Tetragonal Fr2CaH4 from first principles

This crystal was derived from Fr2MgH4 (I4/mmm; itself a constructed crystal) by replacing Mg by Ca.

Method
The geometry is from r2SCAN (our DFT code, 500 eV cutoff) under symmetry constraints. Single-point runs followed with the hybrid HSE06 (our DFT code) and AM05+SOC (VASP). Values from PBEsol (our DFT code) follow a separate relaxation.

Computing times, on virtual CPUs of a shared AMD EPYC server
Method | k-points | One run
r2SCAN (our DFT code) | 6×6×6 | 32 s on 1 CPU
PBEsol (our DFT code) | 6×6×6 | 22 s on 1 CPU
AM05+SOC (VASP) | 6×6×6 | not given
r2SCAN+SOC (our DFT code) | 6×6×6 | 51 s on 1 CPU
DD-r2SCANH (VASP) | 3×3×3 | not given
HSE06 (our DFT code) | 4×4×4 | 33 s on 2 CPUs
One run is the wall time to compute the 7-atom cell from scratch, at fixed geometry with those k-points, plus any analysis of its bands, orbitals and charges, which differs between methods. One run of DD-r2SCANH (VASP) leaves out the run for its permittivity. Semilocal runs correct the energies, forces and stresses of HSE06 (our DFT code) for a coarse k-mesh, and a single run's time leaves them out.

The HSE06 k-mesh is coarse, which can put its gap about 0.05 eV off.

Properties
Property | Method and value
Band gap (eV) | r2SCAN gives 3.13, HSE06 gives 3.69, PBEsol gives 2.41, AM05+SOC gives 2.51
Formation energy (eV/atom) | r2SCAN gives −0.409, PBEsol gives −0.332
Volume per atom (Å³) | r2SCAN gives 24.24, PBEsol gives 22.99
Mean static permittivity | r2SCAN gives 8.3, PBEsol gives 9.5
Bulk modulus (GPa) | PBEsol gives 17
Harmonic-mean electron mass (m_e) | r2SCAN gives 0.537, HSE06 gives 0.511, PBEsol gives 0.499

In r2SCAN the gap is nearly direct; the valence edge is mainly H s. The hybrid DD-r2SCANH in the program VASP disagrees on the band gap, giving 5.06 eV. The machine-learned potential PET-MAD-S 1.6 has no result, as it relaxes the parent to another structure.

Stability
At 0 K, r2SCAN finds no imaginary vibration at the zone centre.

Structure
data_Fr2CaH4
_symmetry_space_group_name_H-M 'I4/mmm'
_symmetry_Int_Tables_number 139
_cell_length_a 4.629
_cell_length_b 4.629
_cell_length_c 15.839
_cell_angle_alpha 90
_cell_angle_beta 90
_cell_angle_gamma 90
loop_
_atom_site_label
_atom_site_fract_x
_atom_site_fract_y
_atom_site_fract_z
H1 0 0.5 0
H2 0 0 0.1448
Ca1 0 0 0
Fr1 0 0 0.3515

Ca has 6 H at 2.29 to 2.31 Å.